Relaxed structures: Fm-3m TiN(100) on R-3 Ba2BiSbO6(01-12)

4 cells of TiN(100) on 1 of Ba2BiSbO6(01-12), with [01-1] along [01-1-1]; the film is strained by +1.3% and +0.5% in the plane and −0.1% along its normal. The learned potential PET-MAD placed the film on the substrate, for up to three pairs of terminations. DFT then relaxed up to 6 Å on each side of the interface, with the rest of the substrate held and the rest of the film rigid, and the same atoms of each slab alone.

The interface (10 Ba, 5 Bi, 24 N, 30 O, 5 Sb and 24 Ti atoms), relaxed in r2SCAN+rVV10:
98
Lattice="6.0145 0 0 0 6.0659 0 0 0 48" pbc="T T F"
O 3.022 2.835 7.165
Ba 5.654 2.922 7.345
O 1.27 4.339 8.978
Sb 2.796 3.008 9.057
O 4.297 4.401 9.118
Bi 5.813 6.025 9.072
O 1.352 1.627 9.315
O 4.296 1.657 9.422
O 2.744 3.295 11.045
Ba 2.797 6.058 11.084
Ba 5.823 3.034 11.184
O 5.887 5.795 11.213
O 1.102 1.538 13.049
O 4.312 1.25 13.078
Sb 5.859 0 13.266
Bi 2.852 3.033 13.266
O 4.602 4.528 13.483
O 1.392 4.816 13.454
O 5.863 0.288 15.243
Ba 2.887 0 15.395
Ba 5.876 3.033 15.408
O 2.9 2.745 15.56
O 1.357 4.283 17.349
O 4.161 4.571 17.32
Bi 5.911 0 17.537
Sb 2.904 3.033 17.537
O 4.451 1.783 17.725
O 1.647 1.495 17.754
O 2.907 3.321 19.514
Ba 2.92 0 19.679
Ba 5.946 3.033 19.666
O 5.959 5.778 19.83
O 4.415 1.25 21.619
O 1.205 1.538 21.59
Sb 5.963 0 21.808
Bi 2.955 3.033 21.808
O 4.706 4.528 22.025
O 1.496 4.816 21.996
O 5.968 0.254 23.863
Ba 6.002 3.046 23.879
Ba 2.994 0.018 23.995
O 2.954 2.829 24.037
O 1.519 4.423 25.8
O 4.421 4.438 25.786
O 4.457 1.728 26.038
Sb 2.979 3.071 26.016
Bi 5.987 0.055 26.093
O 1.524 1.704 26.068
Ba 5.981 3.121 27.673
O 2.997 3.274 28.036
Ti 2.993 3.333 29.947
N 1.469 1.845 30.195
N 4.523 1.845 30.195
N 1.475 4.868 30.195
N 4.518 4.867 30.195
Ti 2.997 0.313 30.314
Ti 6.004 0.316 30.353
Ti 6.004 3.381 30.487
N 2.996 0.327 32.296
N 6.003 0.328 32.312
Ti 1.524 1.857 32.349
Ti 4.468 1.857 32.348
N 2.996 3.359 32.275
N 6.003 3.363 32.398
Ti 1.529 4.862 32.354
Ti 4.463 4.862 32.354
Ti 2.996 0.329 34.405
Ti 6.004 0.333 34.42
Ti 2.996 3.358 34.428
Ti 6.004 3.362 34.425
N 1.496 1.846 34.457
N 4.497 1.846 34.457
N 1.496 4.879 34.458
N 4.497 4.879 34.457
N 2.998 0.329 36.53
N 6.005 0.329 36.53
N 2.998 3.362 36.53
N 6.005 3.362 36.53
Ti 1.492 1.847 36.558
Ti 4.499 1.847 36.558
Ti 1.492 4.88 36.558
Ti 4.499 4.88 36.558
Ti 2.997 0.328 38.633
Ti 6.004 0.328 38.633
Ti 2.997 3.361 38.633
Ti 6.004 3.361 38.633
N 1.495 1.845 38.653
N 4.502 1.845 38.653
N 1.495 4.878 38.653
N 4.502 4.878 38.653
Ti 1.495 1.844 40.624
Ti 4.502 1.844 40.624
Ti 1.495 4.877 40.624
Ti 4.502 4.877 40.624
N 3 0.33 40.797
N 6.007 0.33 40.797
N 3 3.363 40.797
N 6.007 3.363 40.797

The strained slab of Fm-3m TiN(100) alone (24 N and 24 Ti atoms), relaxed in r2SCAN+rVV10:
48
Lattice="6.0145 0 0 0 6.0659 0 0 0 24" pbc="T T F"
N 1.495 1.874 6.707
N 4.502 1.874 6.707
N 1.495 4.907 6.707
N 4.502 4.907 6.707
Ti 2.998 0.358 6.868
Ti 6.005 0.357 6.868
Ti 2.998 3.391 6.868
Ti 6.005 3.391 6.868
N 2.998 0.358 8.836
N 6.005 0.358 8.836
N 2.998 3.391 8.836
N 6.005 3.391 8.836
Ti 1.494 1.875 8.871
Ti 4.502 1.875 8.871
Ti 1.494 4.907 8.871
Ti 4.502 4.907 8.871
Ti 2.998 0.358 10.925
Ti 6.006 0.358 10.925
Ti 2.998 3.391 10.925
Ti 6.005 3.391 10.925
N 1.495 1.874 10.974
N 4.502 1.874 10.974
N 1.495 4.907 10.974
N 4.502 4.908 10.974
N 3 0.358 13.042
N 6.007 0.358 13.042
N 3 3.391 13.042
N 6.007 3.391 13.042
Ti 1.494 1.875 13.07
Ti 4.501 1.875 13.07
Ti 1.494 4.908 13.07
Ti 4.501 4.908 13.07
Ti 2.998 0.357 15.144
Ti 6.005 0.357 15.144
Ti 2.998 3.39 15.144
Ti 6.005 3.39 15.144
N 1.496 1.874 15.164
N 4.504 1.874 15.164
N 1.496 4.907 15.164
N 4.504 4.907 15.164
Ti 1.497 1.873 17.136
Ti 4.504 1.873 17.136
Ti 1.497 4.906 17.136
Ti 4.504 4.906 17.136
N 3.002 0.359 17.309
N 6.009 0.359 17.309
N 3.002 3.392 17.309
N 6.009 3.392 17.309

The interface (10 Ba, 5 Bi, 24 N, 30 O, 5 Sb and 24 Ti atoms), relaxed in r2SCAN+rVV10:
98
Lattice="6.0145 0 0 0 6.0659 0 0 0 48" pbc="T T F"
O 2.839 2.668 7.164
Ba 2.831 0.134 7.339
Sb 2.83 3.022 9.046
O 1.449 4.496 9.021
O 4.176 4.534 9.024
Bi 5.836 6.042 9.066
O 1.477 1.519 9.372
O 4.206 1.537 9.372
O 2.843 3.269 11.04
Ba 5.83 3.008 11.055
O 5.852 5.77 11.206
Ba 2.814 6.026 11.186
O 1.102 1.538 13.042
O 4.312 1.25 13.071
Sb 5.859 0 13.259
Bi 2.852 3.033 13.259
O 1.392 4.816 13.447
O 4.602 4.528 13.476
O 5.863 0.288 15.236
Ba 2.887 0 15.388
Ba 5.876 3.033 15.401
O 2.9 2.745 15.553
O 1.357 4.283 17.342
O 4.161 4.571 17.313
Bi 5.911 0 17.53
Sb 2.904 3.033 17.53
O 1.647 1.495 17.747
O 4.451 1.783 17.718
O 2.907 3.321 19.507
Ba 2.92 0 19.672
Ba 5.946 3.033 19.659
O 5.959 5.778 19.823
O 4.415 1.25 21.613
O 1.205 1.538 21.583
Sb 5.963 0 21.8
Bi 2.955 3.033 21.8
O 4.706 4.528 22.018
O 1.496 4.816 21.989
Ba 2.995 0.026 23.861
O 5.965 0.252 23.858
O 2.959 2.862 24.033
Ba 5.992 3.069 24.012
O 1.616 4.507 25.824
O 4.317 4.521 25.816
O 1.626 1.574 26.028
O 4.351 1.604 26.028
Sb 2.975 3.042 26.017
Bi 5.987 0.046 26.083
Ba 2.984 6.004 27.657
O 2.971 3.234 28.042
Ti 2.966 3.185 29.949
N 1.466 1.677 30.192
N 4.464 1.676 30.192
N 1.466 4.752 30.192
N 4.464 4.752 30.192
Ti 5.973 0.184 30.348
Ti 5.973 3.218 30.311
Ti 2.963 0.187 30.481
N 5.972 0.18 32.307
Ti 4.457 1.733 32.35
N 2.965 3.213 32.272
N 5.972 3.215 32.292
Ti 1.475 4.693 32.344
Ti 4.454 4.694 32.344
N 2.964 0.181 32.391
Ti 1.472 1.733 32.35
Ti 2.965 0.18 34.42
Ti 5.971 0.182 34.416
Ti 2.965 3.211 34.424
Ti 5.972 3.213 34.401
N 1.462 1.7 34.454
N 4.468 1.7 34.454
N 1.461 4.727 34.452
N 4.468 4.726 34.452
N 2.966 0.18 36.526
N 5.974 0.18 36.526
N 2.966 3.213 36.526
N 5.974 3.213 36.526
Ti 1.46 1.697 36.554
Ti 4.468 1.697 36.554
Ti 1.46 4.73 36.554
Ti 4.468 4.73 36.554
Ti 2.965 0.179 38.628
Ti 5.972 0.179 38.628
N 1.463 1.696 38.648
N 4.471 1.696 38.648
Ti 2.965 3.212 38.628
Ti 5.972 3.212 38.628
N 1.463 4.729 38.648
N 4.471 4.729 38.648
Ti 1.464 1.695 40.62
Ti 4.471 1.695 40.62
Ti 1.464 4.728 40.62
Ti 4.471 4.728 40.62
N 2.969 0.181 40.793
N 5.976 0.181 40.793
N 2.969 3.214 40.793
N 5.976 3.214 40.793
